Relaxed structures: I41/amd BaCu2O2(001) on Fd-3m Co3O4(100)

1 cell of BaCu2O2(001) on 1 of Co3O4(100), with [010] along [011]; the film is strained by −0.3% and −0.3% in the plane and +0.5% along its normal. The learned potential PET-MAD placed the film on the substrate, for up to three pairs of terminations. DFT then relaxed up to 6 Å on each side of the interface, with the rest of the substrate held and the rest of the film rigid, and the same atoms of each slab alone.

The strained slab of I41/amd BaCu2O2(001) alone (8 Ba, 16 Cu and 16 O atoms), relaxed in r2SCAN+rVV10:
40
Lattice="5.6737 0 0 0 5.6737 0 0 0 32" pbc="T T F"
O 1.024 0.302 7.047
Ba 1.145 2.919 7.04
Cu 4.935 0.044 7.091
O 3.858 2.957 7.448
Cu 3.87 1.583 8.63
Cu 3.859 4.302 8.646
Ba 1.074 0.121 9.69
O 3.824 0.108 9.714
O 1.068 2.963 9.764
Cu 2.506 2.964 10.924
Cu 5.312 2.964 10.928
O 3.909 2.965 12.125
Ba 3.908 0.129 12.226
O 1.072 0.126 12.329
Cu 1.07 1.545 13.486
Cu 1.07 4.382 13.487
O 1.071 2.964 14.644
Ba 3.908 2.966 14.746
O 3.908 0.131 14.847
Cu 2.491 0.13 16.005
Cu 5.327 0.129 16.006
O 1.072 0.128 17.163
Ba 1.071 2.966 17.265
O 3.909 2.963 17.367
Cu 3.906 1.545 18.525
Cu 3.907 4.381 18.525
O 3.908 0.127 19.683
Ba 1.071 0.129 19.785
O 1.072 2.968 19.886
Cu 2.47 2.967 21.093
Cu 5.35 2.967 21.103
O 0.974 0.126 22.288
Ba 3.904 0.127 22.332
O 3.904 2.962 22.256
Cu 1.031 1.613 23.356
Cu 1.029 4.314 23.357
O 1.028 2.963 24.561
Cu 2.086 0.126 24.915
O 3.889 0.106 24.938
Ba 3.983 2.96 24.984
